Relaxed structures: CoAl(110) on Hf-ended SrHfO3(101) (orthorhombic perovskite structure)

The metal film is strained to fit the substrate, and the learned potential PET-MAD placed it. DFT then relaxed the substrate's upper half and the film's two nearest planes, with the rest of the film rigid.

The substrate's slab alone (12 Hf, 36 O and 12 Sr atoms), relaxed in r2SCAN+rVV10:
60
Lattice="0 -8.1393 0 8.1563 0 0 0 0 29.6371" pbc="T T F"
O 6.045 -7.808 5.519
O 6.045 -4.402 5.519
O 2.281 -3.724 5.5
O 2.281 -0.348 5.5
Sr 0.369 -2.035 5.574
Sr 4.061 -2.036 5.59
Sr 4.154 -6.105 5.717
Sr 7.92 -6.105 5.688
O 1.788 -6.105 7.154
O 0.062 -3.698 7.348
O 0.062 -0.373 7.348
O 5.749 -2.035 7.35
Hf 2.1 -8.119 7.498
Hf 2.1 -4.091 7.498
Hf 6.171 -4.058 7.513
Hf 6.171 -0.013 7.513
O 4.136 -7.763 7.739
O 4.136 -4.447 7.739
O 6.572 -6.105 7.79
O 2.399 -2.035 7.832
Sr 0.141 -2.035 9.475
Sr 4.247 -2.035 9.549
O 1.866 -7.838 9.585
O 1.866 -4.372 9.585
O 6.409 -3.755 9.592
O 6.409 -0.316 9.592
Sr 4.013 -6.105 9.701
Sr 8.139 -6.105 9.743
O 5.948 -6.104 11.268
O 4.13 -3.784 11.392
O 1.767 -2.034 11.365
O 4.131 -0.284 11.392
Hf 2.082 -4.062 11.611
Hf 6.18 -4.064 11.605
Hf 2.082 -0.006 11.611
Hf 6.18 -0.004 11.605
O 0.053 -7.83 11.862
O 2.426 -6.104 11.901
O 0.053 -4.377 11.862
O 6.386 -2.034 12.01
O 5.926 -7.823 13.66
O 5.925 -4.379 13.66
O 2.293 -3.724 13.673
Sr 4.247 -2.034 13.676
O 2.293 -0.346 13.673
Sr 0.014 -6.103 13.838
Sr 0.102 -2.034 13.752
Sr 4.054 -6.103 13.876
O 2.03 -6.103 15.449
O 0.045 -4.026 15.396
O 6.149 -2.033 15.4
O 0.045 -0.04 15.395
Hf 6.145 -8.102 15.587
Hf 6.145 -4.102 15.588
Hf 2.103 -4.004 15.608
Hf 2.103 -0.063 15.608
O 4.123 -8.089 15.781
O 4.123 -4.116 15.782
O 6.286 -6.102 15.916
O 2.033 -2.033 16.039

The strained film alone (24 Al and 24 Co atoms), relaxed in r2SCAN+rVV10:
48
Lattice="0 -8.1393 0 8.1563 0 0 0 0 29.6371" pbc="T T F"
Al 2.19 -6.456 18.19
Al 4.908 -6.456 18.19
Al 7.627 -6.456 18.19
Al 2.19 -2.387 18.19
Al 4.908 -2.387 18.19
Al 7.627 -2.387 18.19
Co 0.831 -4.423 18.354
Co 3.549 -4.423 18.354
Co 6.268 -4.423 18.354
Co 0.831 -0.353 18.354
Co 3.549 -0.353 18.354
Co 6.268 -0.353 18.354
Co 0.83 -6.46 20.305
Co 3.549 -6.46 20.305
Co 6.267 -6.46 20.305
Al 2.189 -4.426 20.273
Al 4.907 -4.426 20.273
Al 7.626 -4.426 20.273
Co 0.83 -2.391 20.305
Co 3.549 -2.391 20.305
Co 6.267 -2.391 20.305
Al 2.189 -0.356 20.273
Al 4.907 -0.356 20.273
Al 7.626 -0.356 20.273
Al 2.189 -6.46 22.278
Al 4.908 -6.46 22.278
Al 7.627 -6.46 22.278
Co 0.83 -4.425 22.278
Co 3.549 -4.425 22.278
Co 6.267 -4.425 22.278
Al 2.189 -2.39 22.278
Al 4.908 -2.39 22.278
Al 7.627 -2.39 22.278
Co 0.83 -0.355 22.278
Co 3.549 -0.355 22.278
Co 6.267 -0.355 22.278
Co 0.83 -6.46 24.271
Co 3.549 -6.46 24.271
Co 6.267 -6.46 24.271
Al 2.189 -4.425 24.271
Al 4.908 -4.425 24.271
Al 7.627 -4.425 24.271
Co 0.83 -2.39 24.271
Co 3.549 -2.39 24.271
Co 6.267 -2.39 24.271
Al 2.189 -0.355 24.271
Al 4.908 -0.355 24.271
Al 7.627 -0.355 24.271
